Relaxed structures from a DFT study of the fcc Ir(111) / MnP-type PtSi(010) junction

They can include metastable forms and reference structures, such as a clean host or a free molecule. Learned potentials proposed many of the starting structures, and made any amorphous part.

The stack (Ir75Pt42Si42), relaxed in r2SCAN under constraints:
159
Lattice="8.1697 0 0 -4.4399 12.0133 0 0 0 36" pbc="T T F"
Ir 0.011 1.64 6.5
Ir 2.734 1.64 6.5
Ir 5.457 1.64 6.5
Ir -1.422 4.043 6.5
Ir 1.302 4.043 6.5
Ir 4.025 4.043 6.5
Ir -0.131 6.446 6.5
Ir 2.592 6.446 6.5
Ir 5.315 6.446 6.5
Ir -1.564 8.848 6.5
Ir 1.16 8.848 6.5
Ir 3.883 8.848 6.5
Ir -2.996 11.251 6.5
Ir -0.273 11.251 6.5
Ir 2.45 11.251 6.5
Ir 1.385 0.832 8.707
Ir 4.108 0.832 8.707
Ir 6.831 0.832 8.707
Ir -0.048 3.234 8.707
Ir 2.675 3.234 8.707
Ir 5.398 3.234 8.707
Ir -1.481 5.637 8.707
Ir 1.243 5.637 8.707
Ir 3.966 5.637 8.707
Ir -2.913 8.04 8.707
Ir -0.19 8.04 8.707
Ir 2.533 8.04 8.707
Ir -1.623 10.442 8.707
Ir 1.101 10.442 8.707
Ir 3.824 10.442 8.707
Ir 0.021 0.016 10.882
Ir 2.752 0.013 10.876
Ir 5.479 0.007 10.882
Ir 1.311 2.438 10.881
Ir 4.043 2.425 10.88
Ir 6.762 2.431 10.883
Ir -0.111 4.837 10.909
Ir 2.621 4.823 10.886
Ir 5.352 4.825 10.899
Ir -1.531 7.225 10.914
Ir 1.191 7.23 10.917
Ir 3.917 7.226 10.894
Ir -2.968 9.629 10.896
Ir -0.239 9.623 10.901
Ir 2.473 9.627 10.886
Ir -0.021 1.614 13.077
Ir 2.689 1.626 13.057
Ir 5.408 1.602 13.055
Ir -1.446 4.019 13.117
Ir 1.27 4.021 13.097
Ir 4.03 4.005 13.11
Ir 2.56 6.404 13.097
Ir 5.304 6.41 13.129
Ir -1.597 8.832 13.106
Ir 1.125 8.849 13.146
Ir 3.812 8.839 13.088
Ir -3.059 11.233 13.091
Ir -0.306 11.217 13.097
Ir 2.401 11.218 13.103
Ir -0.164 6.449 13.163
Ir 4.042 0.848 15.2
Ir 6.805 0.824 15.226
Ir -1.702 10.472 15.228
Ir 1.367 0.815 15.292
Ir -0.05 3.189 15.265
Ir 2.656 3.191 15.294
Ir 5.38 3.177 15.342
Ir 1.237 5.586 15.265
Ir 3.921 5.597 15.266
Ir -2.948 8.009 15.25
Ir 2.548 7.963 15.335
Ir 3.773 10.437 15.383
Ir -0.224 8.068 15.492
Ir -1.51 5.663 15.567
Ir 1.034 10.471 15.612
Si 2.578 11.471 17.23
Si 5.81 4.333 17.35
Si -1.733 7.493 17.27
Si 1.399 8.661 17.275
Si 2.182 0.225 17.371
Si 2.464 3.757 17.505
Pt 6.857 2.089 17.581
Pt 0.135 4.572 17.619
Pt 2.664 6.143 17.638
Pt 4.145 8.644 17.603
Pt 4.561 0.451 17.756
Pt -1.343 9.959 17.767
Pt 0.402 0.427 19.191
Si 0.376 2.869 19.24
Pt 4.305 4.497 19.244
Si 4.34 6.961 19.248
Pt 2.77 2.062 19.314
Si 5.238 2.19 19.298
Pt -1.501 6.118 19.292
Si 1.006 6.182 19.319
Pt 2.539 10.076 19.336
Si -3.146 10.164 19.267
Pt 0.161 8.431 19.446
Si 0.241 10.88 19.446
Si 1.936 0.31 21.085
Pt 6.839 2.005 21.132
Si 2.509 3.606 21.121
Si 5.895 4.317 21.091
Pt 0.151 4.461 21.098
Si -1.67 7.618 21.134
Si 2.322 11.635 21.139
Pt 4.363 0.474 21.233
Pt 2.654 5.98 21.176
Si 1.756 8.286 21.184
Pt 4.156 8.468 21.173
Pt -1.575 10.017 21.153
Pt 0.35 0.503 22.929
Pt 2.778 2.066 22.973
Si 5.229 2.198 22.969
Si 0.422 2.906 22.954
Pt 4.327 4.488 22.956
Pt -1.402 6.052 22.954
Si 1.024 6.187 22.968
Si 4.402 6.885 22.976
Pt 0.11 8.504 22.974
Pt 2.568 10.059 22.973
Si -3.172 10.218 22.975
Si 0.205 10.892 22.996
Si 1.954 0.316 24.79
Pt 4.381 0.465 24.79
Pt 6.842 2.008 24.79
Si 2.548 3.621 24.79
Si 5.921 4.32 24.79
Pt 0.178 4.469 24.79
Pt 2.639 6.012 24.79
Si -1.655 7.625 24.79
Si 1.718 8.325 24.79
Pt 4.144 8.474 24.79
Pt -1.564 10.017 24.79
Si 2.312 11.63 24.79
Pt 0.353 0.515 26.619
Pt 2.814 2.058 26.619
Si 5.241 2.207 26.619
Si 0.444 2.907 26.619
Pt 4.319 4.519 26.619
Pt -1.389 6.062 26.619
Si 1.038 6.211 26.619
Si 4.41 6.911 26.619
Pt 0.116 8.524 26.619
Pt 2.578 10.067 26.619
Si -3.165 10.216 26.619
Si 0.207 10.915 26.619
Si 1.954 0.316 28.448
Pt 4.381 0.465 28.448
Pt 6.842 2.008 28.448
Si 2.548 3.621 28.448
Si 5.921 4.32 28.448
Pt 0.178 4.469 28.448
Pt 2.639 6.012 28.448
Si -1.655 7.625 28.448
Si 1.718 8.325 28.448
Pt 4.144 8.474 28.448
Pt -1.564 10.017 28.448
Si 2.312 11.63 28.448

The stack (Ir75Pt42Si42), relaxed in r2SCAN under constraints:
159
Lattice="8.1697 0 0 -4.4399 12.0133 0 0 0 36" pbc="T T F"
Ir 0.011 1.64 6.5
Ir 2.734 1.64 6.5
Ir 5.457 1.64 6.5
Ir -1.422 4.043 6.5
Ir 1.302 4.043 6.5
Ir 4.025 4.043 6.5
Ir -0.131 6.446 6.5
Ir 2.592 6.446 6.5
Ir 5.315 6.446 6.5
Ir -1.564 8.848 6.5
Ir 1.16 8.848 6.5
Ir 3.883 8.848 6.5
Ir -2.996 11.251 6.5
Ir -0.273 11.251 6.5
Ir 2.45 11.251 6.5
Ir 1.385 0.832 8.707
Ir 4.108 0.832 8.707
Ir 6.831 0.832 8.707
Ir -0.048 3.234 8.707
Ir 2.675 3.234 8.707
Ir 5.398 3.234 8.707
Ir -1.481 5.637 8.707
Ir 1.243 5.637 8.707
Ir 3.966 5.637 8.707
Ir -2.913 8.04 8.707
Ir -0.19 8.04 8.707
Ir 2.533 8.04 8.707
Ir -1.623 10.442 8.707
Ir 1.101 10.442 8.707
Ir 3.824 10.442 8.707
Ir 0.038 0.028 10.881
Ir 2.753 0.023 10.877
Ir 5.483 0.015 10.874
Ir 1.34 2.432 10.897
Ir 4.053 2.428 10.891
Ir 6.782 2.428 10.88
Ir -0.093 4.831 10.911
Ir 2.621 4.828 10.924
Ir 5.337 4.83 10.895
Ir -1.554 7.236 10.899
Ir 1.189 7.222 10.9
Ir 3.898 7.227 10.893
Ir -2.976 9.624 10.879
Ir -0.255 9.62 10.893
Ir 2.475 9.62 10.891
Ir -0.016 1.638 13.092
Ir 2.701 1.622 13.092
Ir 5.431 1.617 13.06
Ir -1.453 4.008 13.087
Ir 3.987 4.008 13.136
Ir -0.193 6.446 13.087
Ir 2.571 6.413 13.147
Ir 5.264 6.428 13.125
Ir -1.618 8.84 13.129
Ir 1.117 8.826 13.089
Ir 3.86 8.81 13.112
Ir -3.048 11.209 13.064
Ir -0.31 11.223 13.068
Ir 2.418 11.228 13.082
Ir 1.288 4.02 13.159
Ir 1.334 0.821 15.223
Ir 4.102 0.762 15.208
Ir 5.42 3.144 15.235
Ir -1.49 5.597 15.241
Ir 3.776 10.435 15.247
Ir 6.782 0.808 15.294
Ir -0.201 8.027 15.263
Ir 2.479 8.044 15.265
Ir 1.049 10.443 15.285
Ir -1.677 10.471 15.338
Ir -0.056 3.208 15.409
Ir 1.191 5.681 15.357
Ir 3.937 5.548 15.481
Ir 5.211 7.993 15.551
Ir 2.693 3.155 15.653
Si 1.145 2.141 17.249
Si 5.438 6.181 17.234
Si 2.312 4.96 17.296
Si -2.101 9.309 17.345
Si 5.973 1.401 17.376
Si 1.242 9.888 17.502
Pt -0.423 5 17.599
Pt 1.045 7.496 17.627
Pt 3.568 9.073 17.623
Pt -3.155 11.567 17.593
Pt 3.605 1.183 17.767
Pt 5.059 3.703 17.755
Pt -0.416 1.204 19.198
Si -0.632 6.681 19.246
Pt -0.594 9.14 19.242
Si 3.331 10.772 19.243
Si 6.857 3.478 19.259
Pt 1.175 3.57 19.343
Si 2.703 7.463 19.315
Pt 5.211 7.522 19.281
Si -1.523 11.449 19.293
Pt 0.944 11.578 19.318
Si 3.482 2.771 19.449
Pt 3.553 5.215 19.451
Si 6.217 1.32 21.087
Si 1.395 2.006 21.139
Si 5.385 6.028 21.129
Pt 3.564 9.18 21.103
Si -2.181 9.323 21.089
Si 1.206 10.036 21.122
Pt -3.125 11.637 21.13
Pt 3.791 1.155 21.232
Pt 5.292 3.626 21.151
Pt -0.443 5.177 21.174
Si 1.957 5.358 21.188
Pt 1.058 7.663 21.171
Pt -0.365 1.126 22.93
Si 3.51 2.75 22.996
Si 6.888 3.424 22.974
Pt 1.146 3.583 22.972
Pt 3.605 5.138 22.975
Si -0.688 6.757 22.977
Si 2.69 7.455 22.966
Pt 5.118 7.589 22.953
Pt -0.613 9.154 22.954
Si 3.293 10.737 22.954
Si -1.515 11.444 22.967
Pt 0.937 11.576 22.974
Pt 3.775 1.164 24.79
Si 6.201 1.313 24.79
Si 1.404 2.012 24.79
Pt 5.28 3.625 24.79
Pt -0.428 5.168 24.79
Si 1.998 5.317 24.79
Si 5.371 6.017 24.79
Pt 1.077 7.63 24.79
Pt 3.538 9.172 24.79
Si -2.205 9.322 24.79
Si 1.167 10.021 24.79
Pt -3.127 11.634 24.79
Pt -0.367 1.114 26.619
Si 3.509 2.726 26.619
Si 6.881 3.426 26.619
Pt 1.138 3.575 26.619
Pt 3.6 5.118 26.619
Si -0.694 6.731 26.619
Si 2.678 7.431 26.619
Pt 5.105 7.58 26.619
Pt -0.604 9.122 26.619
Si 3.272 10.735 26.619
Si -1.525 11.435 26.619
Pt 0.901 11.584 26.619
Pt 3.775 1.164 28.448
Si 6.201 1.313 28.448
Si 1.404 2.012 28.448
Pt 5.28 3.625 28.448
Pt -0.428 5.168 28.448
Si 1.998 5.317 28.448
Si 5.371 6.017 28.448
Pt 1.077 7.63 28.448
Pt 3.538 9.172 28.448
Si -2.205 9.322 28.448
Si 1.167 10.021 28.448
Pt -3.127 11.634 28.448

The stack (Ir75Pt42Si42), relaxed in r2SCAN under constraints:
159
Lattice="8.1697 0 0 -4.4399 12.0133 0 0 0 36" pbc="T T F"
Ir 0.011 1.64 6.5
Ir 2.734 1.64 6.5
Ir 5.457 1.64 6.5
Ir -1.422 4.043 6.5
Ir 1.302 4.043 6.5
Ir 4.025 4.043 6.5
Ir -0.131 6.446 6.5
Ir 2.592 6.446 6.5
Ir 5.315 6.446 6.5
Ir -1.564 8.848 6.5
Ir 1.16 8.848 6.5
Ir 3.883 8.848 6.5
Ir -2.996 11.251 6.5
Ir -0.273 11.251 6.5
Ir 2.45 11.251 6.5
Ir 1.385 0.832 8.707
Ir 4.108 0.832 8.707
Ir 6.831 0.832 8.707
Ir -0.048 3.234 8.707
Ir 2.675 3.234 8.707
Ir 5.398 3.234 8.707
Ir -1.481 5.637 8.707
Ir 1.243 5.637 8.707
Ir 3.966 5.637 8.707
Ir -2.913 8.04 8.707
Ir -0.19 8.04 8.707
Ir 2.533 8.04 8.707
Ir -1.623 10.442 8.707
Ir 1.101 10.442 8.707
Ir 3.824 10.442 8.707
Ir 0.028 0.016 10.91
Ir 2.761 0.015 10.889
Ir 5.482 0.029 10.895
Ir 1.325 2.419 10.893
Ir 4.048 2.43 10.881
Ir 6.777 2.418 10.886
Ir -0.106 4.821 10.877
Ir 2.62 4.825 10.885
Ir 5.34 4.833 10.888
Ir -1.53 7.237 10.891
Ir 1.188 7.234 10.896
Ir 3.899 7.24 10.896
Ir -2.971 9.626 10.904
Ir -0.247 9.635 10.885
Ir 2.478 9.634 10.908
Ir -0.015 1.617 13.108
Ir 2.697 1.622 13.089
Ir 5.401 1.641 13.078
Ir -1.457 4.031 13.082
Ir 1.275 4.007 13.098
Ir 3.994 4.026 13.098
Ir -0.159 6.412 13.092
Ir 2.56 6.404 13.091
Ir 5.295 6.451 13.085
Ir -1.593 8.827 13.116
Ir 1.122 8.83 13.122
Ir 3.844 8.828 13.118
Ir -0.311 11.218 13.097
Ir 2.399 11.245 13.138
Ir -3.028 11.253 13.107
Ir -0.088 3.238 15.246
Ir 5.383 3.219 15.235
Ir 4.109 0.79 15.282
Ir 6.757 0.826 15.34
Ir -1.53 5.623 15.316
Ir 1.2 5.596 15.254
Ir 3.969 5.627 15.287
Ir -2.959 8.009 15.311
Ir -0.226 7.994 15.32
Ir 2.472 8.005 15.302
Ir -1.669 10.42 15.266
Ir 3.795 10.433 15.296
Ir 1.346 0.81 15.414
Ir 2.639 3.224 15.411
Ir 1.083 10.395 15.441
Si 2.834 1.609 17.213
Si 2.575 9.542 17.237
Si -0.125 0.94 17.308
Si 3.159 4.64 17.262
Si -0.772 8.895 17.381
Pt 5.396 1.806 17.564
Si -1.252 5.526 17.599
Pt 3.599 7.184 17.621
Pt -3.076 9.689 17.584
Pt -0.434 11.271 17.634
Pt -0.304 3.295 17.921
Pt 1.158 5.79 17.917
Si 5.621 0.161 19.248
Pt 3.662 3.258 19.243
Pt 3.482 11.32 19.218
Pt 1.385 1.577 19.325
Si 6.052 3.396 19.331
Pt -0.556 7.371 19.318
Si -2.901 8.107 19.293
Pt 1.128 9.709 19.301
Si -2.175 11.325 19.256
Si 1.374 4.032 19.44
Pt 5.212 5.704 19.426
Si 2.024 7.488 19.368
Si 7.688 0.804 21.087
Pt -0.404 3.197 21.134
Si 3.48 4.829 21.108
Si -0.742 8.856 21.149
Si 2.657 9.55 21.146
Pt -3.101 9.716 21.134
Si 2.911 1.484 21.162
Pt 5.309 1.676 21.153
Si -1.319 5.534 21.157
Pt 1.104 5.694 21.163
Pt 3.571 7.239 21.24
Pt -0.585 11.216 21.18
Pt 3.502 11.296 22.948
Si 5.581 0.108 22.981
Pt 1.297 1.721 22.981
Pt 3.741 3.281 22.955
Si 6.175 3.411 22.975
Si 1.364 4.114 22.978
Pt 5.262 5.721 23
Pt -0.475 7.277 22.971
Si 1.949 7.431 23.007
Si -2.832 8.135 22.972
Pt 1.054 9.724 22.985
Si -2.231 11.422 22.97
Si 7.694 0.839 24.801
Si 2.896 1.538 24.801
Pt 5.323 1.687 24.801
Pt -0.385 3.23 24.801
Si 3.49 4.843 24.801
Si -1.307 5.543 24.801
Pt 1.12 5.692 24.801
Pt 3.581 7.235 24.801
Si -0.713 8.847 24.801
Si 2.66 9.547 24.801
Pt -3.084 9.696 24.801
Pt -0.622 11.239 24.801
Si 5.589 0.124 26.63
Pt 1.295 1.737 26.63
Pt 3.757 3.28 26.63
Si 6.183 3.429 26.63
Si 1.386 4.129 26.63
Pt 5.261 5.742 26.63
Pt -0.447 7.285 26.63
Si 1.98 7.434 26.63
Si -2.818 8.133 26.63
Pt 1.058 9.746 26.63
Pt 3.52 11.289 26.63
Si -2.223 11.438 26.63
Si 7.694 0.839 28.459
Si 2.896 1.538 28.459
Pt 5.323 1.687 28.459
Pt -0.385 3.23 28.459
Si 3.49 4.843 28.459
Si -1.307 5.543 28.459
Pt 1.12 5.692 28.459
Pt 3.581 7.235 28.459
Si -0.713 8.847 28.459
Si 2.66 9.547 28.459
Pt -3.084 9.696 28.459
Pt -0.622 11.239 28.459

The stack (Ir75Pt42Si42), relaxed in r2SCAN under constraints:
159
Lattice="8.1697 0 0 -4.4399 12.0133 0 0 0 36" pbc="T T F"
Ir 0.011 1.64 6.5
Ir 2.734 1.64 6.5
Ir 5.457 1.64 6.5
Ir -1.422 4.043 6.5
Ir 1.302 4.043 6.5
Ir 4.025 4.043 6.5
Ir -0.131 6.446 6.5
Ir 2.592 6.446 6.5
Ir 5.315 6.446 6.5
Ir -1.564 8.848 6.5
Ir 1.16 8.848 6.5
Ir 3.883 8.848 6.5
Ir -2.996 11.251 6.5
Ir -0.273 11.251 6.5
Ir 2.45 11.251 6.5
Ir 1.385 0.832 8.707
Ir 4.108 0.832 8.707
Ir 6.831 0.832 8.707
Ir -0.048 3.234 8.707
Ir 2.675 3.234 8.707
Ir 5.398 3.234 8.707
Ir -1.481 5.637 8.707
Ir 1.243 5.637 8.707
Ir 3.966 5.637 8.707
Ir -2.913 8.04 8.707
Ir -0.19 8.04 8.707
Ir 2.533 8.04 8.707
Ir -1.623 10.442 8.707
Ir 1.101 10.442 8.707
Ir 3.824 10.442 8.707
Ir 0.033 0.023 10.884
Ir 2.763 0.018 10.899
Ir 5.482 0.015 10.899
Ir 1.326 2.424 10.891
Ir 4.044 2.414 10.884
Ir 6.773 2.42 10.884
Ir -0.107 4.84 10.887
Ir 2.613 4.834 10.884
Ir 5.33 4.836 10.883
Ir -1.532 7.232 10.9
Ir 1.184 7.234 10.904
Ir 3.908 7.226 10.885
Ir -2.965 9.628 10.886
Ir -0.251 9.628 10.912
Ir 2.484 9.623 10.892
Ir -1.48 4.031 13.039
Ir -0.028 1.614 13.094
Ir 2.686 1.624 13.113
Ir 5.412 1.616 13.094
Ir 1.262 4.035 13.092
Ir 3.992 4.006 13.089
Ir -0.163 6.43 13.117
Ir 2.566 6.413 13.099
Ir 5.291 6.425 13.119
Ir -1.603 8.838 13.142
Ir 3.849 8.813 13.095
Ir 1.133 8.854 13.114
Ir -3.052 11.232 13.086
Ir -0.306 11.227 13.124
Ir 2.418 11.234 13.103
Ir -0.13 3.242 15.237
Ir 1.345 0.831 15.333
Ir 4.07 0.822 15.267
Ir 6.796 0.759 15.324
Ir 5.351 3.238 15.296
Ir -1.52 5.594 15.306
Ir 1.212 5.625 15.29
Ir 3.926 5.605 15.302
Ir -0.195 8.034 15.345
Ir 2.507 8.001 15.252
Ir -1.678 10.42 15.335
Ir 3.832 10.37 15.301
Ir 2.63 3.219 15.395
Ir -2.908 7.981 15.398
Ir 1.072 10.424 15.444
Si 1.087 2.472 17.093
Si -1.36 7.056 17.243
Si 2.621 11.233 17.219
Si 4.04 3.217 17.302
Si -0.401 10.446 17.328
Si 3.5 6.348 17.437
Pt 6.679 2.33 17.486
Pt -0.313 4.778 17.639
Pt 1.212 7.175 17.585
Pt 3.791 8.734 17.63
Pt -2.979 11.315 17.616
Pt 4.098 0.864 17.953
Pt 3.838 4.727 19.239
Pt -0.461 8.759 19.199
Si -2.751 9.614 19.238
Si 2.19 0.896 19.283
Si 6.265 4.804 19.328
Si 1.45 5.536 19.258
Pt 5.381 7.151 19.281
Si 2.075 8.802 19.263
Pt 1.17 11.014 19.345
Pt 7.929 0.614 19.428
Pt 1.238 3.143 19.417
Si 5.726 1.553 19.472
Pt 3.867 0.66 21.084
Si 2.984 3.005 21.068
Si 3.564 6.278 21.091
Si -1.234 6.983 21.105
Pt 1.197 7.147 21.082
Si -0.645 10.266 21.077
Si 2.748 10.948 21.147
Si -0.397 2.289 21.16
Pt 5.397 3.165 21.177
Pt 3.675 8.658 21.173
Pt -3.004 11.115 21.176
Pt -0.312 4.71 21.261
Si 2.31 0.862 22.946
Pt -0.379 8.733 22.925
Pt -0.132 0.724 22.989
Si 5.649 1.555 22.973
Pt 1.393 3.165 22.956
Pt 3.795 4.729 22.959
Si 6.228 4.896 23.002
Si 1.456 5.59 22.951
Pt 5.331 7.169 22.967
Si 2.046 8.865 22.96
Si -2.737 9.561 22.976
Pt 1.136 11.185 22.954
Pt 3.9 0.679 24.786
Si -0.394 2.292 24.786
Si 2.978 2.992 24.786
Pt 5.405 3.141 24.786
Pt -0.303 4.684 24.786
Si 3.573 6.297 24.786
Si -1.225 6.996 24.786
Pt 1.202 7.146 24.786
Pt 3.663 8.688 24.786
Si -0.631 10.301 24.786
Si 2.742 11.001 24.786
Pt -3.002 11.15 24.786
Pt -0.128 0.729 26.615
Si 2.298 0.879 26.615
Si 5.671 1.578 26.615
Pt 1.377 3.191 26.615
Pt 3.839 4.734 26.615
Si 6.265 4.883 26.615
Si 1.468 5.583 26.615
Pt 5.343 7.196 26.615
Pt -0.365 8.738 26.615
Si 2.062 8.887 26.615
Si -2.736 9.587 26.615
Pt 1.14 11.2 26.615
Pt 3.9 0.679 28.444
Si -0.394 2.292 28.444
Si 2.978 2.992 28.444
Pt 5.405 3.141 28.444
Pt -0.303 4.684 28.444
Si 3.573 6.297 28.444
Si -1.225 6.996 28.444
Pt 1.202 7.146 28.444
Pt 3.663 8.688 28.444
Si -0.631 10.301 28.444
Si 2.742 11.001 28.444
Pt -3.002 11.15 28.444

The stack (Ir75Pt42Si42), relaxed in r2SCAN under constraints:
159
Lattice="8.1697 0 0 -4.4399 12.0133 0 0 0 36" pbc="T T F"
Ir 0.011 1.64 6.5
Ir 2.734 1.64 6.5
Ir 5.457 1.64 6.5
Ir -1.422 4.043 6.5
Ir 1.302 4.043 6.5
Ir 4.025 4.043 6.5
Ir -0.131 6.446 6.5
Ir 2.592 6.446 6.5
Ir 5.315 6.446 6.5
Ir -1.564 8.848 6.5
Ir 1.16 8.848 6.5
Ir 3.883 8.848 6.5
Ir -2.996 11.251 6.5
Ir -0.273 11.251 6.5
Ir 2.45 11.251 6.5
Ir 1.385 0.832 8.707
Ir 4.108 0.832 8.707
Ir 6.831 0.832 8.707
Ir -0.048 3.234 8.707
Ir 2.675 3.234 8.707
Ir 5.398 3.234 8.707
Ir -1.481 5.637 8.707
Ir 1.243 5.637 8.707
Ir 3.966 5.637 8.707
Ir -2.913 8.04 8.707
Ir -0.19 8.04 8.707
Ir 2.533 8.04 8.707
Ir -1.623 10.442 8.707
Ir 1.101 10.442 8.707
Ir 3.824 10.442 8.707
Ir 0.018 0.006 10.886
Ir 2.754 0.018 10.886
Ir 5.467 0.031 10.892
Ir 1.323 2.413 10.881
Ir 4.041 2.434 10.884
Ir 6.771 2.421 10.88
Ir -0.092 4.82 10.878
Ir 2.634 4.83 10.889
Ir 5.35 4.837 10.9
Ir -1.528 7.238 10.897
Ir 1.19 7.238 10.897
Ir 3.921 7.231 10.906
Ir -2.976 9.623 10.9
Ir -0.259 9.636 10.892
Ir 2.463 9.633 10.902
Ir -0.018 1.594 13.069
Ir 2.686 1.627 13.09
Ir 5.391 1.644 13.075
Ir -1.446 4.019 13.072
Ir 1.303 4.006 13.071
Ir 4.013 4.029 13.123
Ir -0.176 6.415 13.081
Ir 2.572 6.433 13.087
Ir 5.308 6.452 13.133
Ir -1.608 8.821 13.136
Ir 1.1 8.838 13.132
Ir 3.846 8.821 13.115
Ir -0.321 11.212 13.1
Ir 2.385 11.24 13.105
Ir -3.05 11.252 13.085
Ir -0.052 3.185 15.187
Ir 5.423 3.207 15.241
Ir 1.259 5.57 15.208
Ir 3.756 10.441 15.246
Ir 4.084 0.804 15.252
Ir 6.727 0.813 15.306
Ir 2.481 8.063 15.265
Ir -1.701 10.464 15.261
Ir 1.302 0.819 15.406
Ir -1.389 5.52 15.383
Ir 3.973 5.605 15.375
Ir -0.159 7.945 15.373
Ir 2.653 3.229 15.453
Ir -2.91 8.043 15.531
Ir 1.028 10.421 15.519
Si 5.49 6.211 17.139
Si -0.274 1.254 17.245
Si 2.665 4.89 17.211
Si 2.57 1.646 17.261
Si -1.059 8.973 17.269
Si 2.426 9.799 17.326
Pt 4.947 2.01 17.613
Pt -0.693 11.407 17.637
Pt -0.791 3.585 17.672
Pt 0.646 6.177 17.654
Pt 3.335 7.488 17.7
Pt -3.292 10.009 17.652
Si 0.865 4.434 19.225
Pt 3.201 11.63 19.201
Si 5.318 0.392 19.266
Pt 1.023 1.971 19.28
Pt 3.26 3.636 19.252
Si 5.731 3.689 19.302
Si 1.634 7.679 19.319
Si -2.464 11.665 19.251
Pt 4.88 5.975 19.444
Pt -0.873 7.629 19.375
Si 5.002 8.425 19.388
Pt 0.851 9.96 19.403
Si 7.36 1.119 21.059
Si 2.57 1.834 21.124
Pt 4.979 2.001 21.094
Si 3.1 5.127 21.1
Si -1.637 5.816 21.144
Pt 0.772 5.985 21.117
Si -1.026 9.179 21.14
Pt -0.715 3.501 21.166
Pt 3.249 7.526 21.218
Si 2.362 9.829 21.187
Pt -3.41 10.033 21.191
Pt -0.918 11.555 21.159
Pt 3.413 3.588 22.935
Pt 3.167 11.614 22.935
Si 5.253 0.437 22.955
Pt 0.975 2.019 22.972
Si 5.842 3.713 22.967
Si 1.035 4.42 22.958
Pt 4.944 6.022 22.991
Pt -0.788 7.585 22.955
Si 1.632 7.736 22.993
Si 5.02 8.427 22.977
Pt 0.726 10.045 22.99
Si -2.555 11.741 22.965
Si 7.37 1.146 24.79
Si 2.572 1.846 24.79
Pt 4.999 1.995 24.79
Pt -0.709 3.538 24.79
Si 3.167 5.151 24.79
Si -1.631 5.85 24.79
Pt 0.796 5.999 24.79
Pt 3.257 7.542 24.79
Si -1.037 9.155 24.79
Si 2.336 9.855 24.79
Pt -3.407 10.004 24.79
Pt -0.946 11.547 24.79
Si 5.265 0.432 26.619
Pt 0.971 2.045 26.619
Pt 3.433 3.588 26.619
Si 5.859 3.737 26.619
Si 1.062 4.437 26.619
Pt 4.937 6.049 26.619
Pt -0.771 7.592 26.619
Si 1.656 7.741 26.619
Si 5.028 8.441 26.619
Pt 0.734 10.054 26.619
Pt 3.196 11.597 26.619
Si -2.547 11.746 26.619
Si 7.37 1.146 28.448
Si 2.572 1.846 28.448
Pt 4.999 1.995 28.448
Pt -0.709 3.538 28.448
Si 3.167 5.151 28.448
Si -1.631 5.85 28.448
Pt 0.796 5.999 28.448
Pt 3.257 7.542 28.448
Si -1.037 9.155 28.448
Si 2.336 9.855 28.448
Pt -3.407 10.004 28.448
Pt -0.946 11.547 28.448
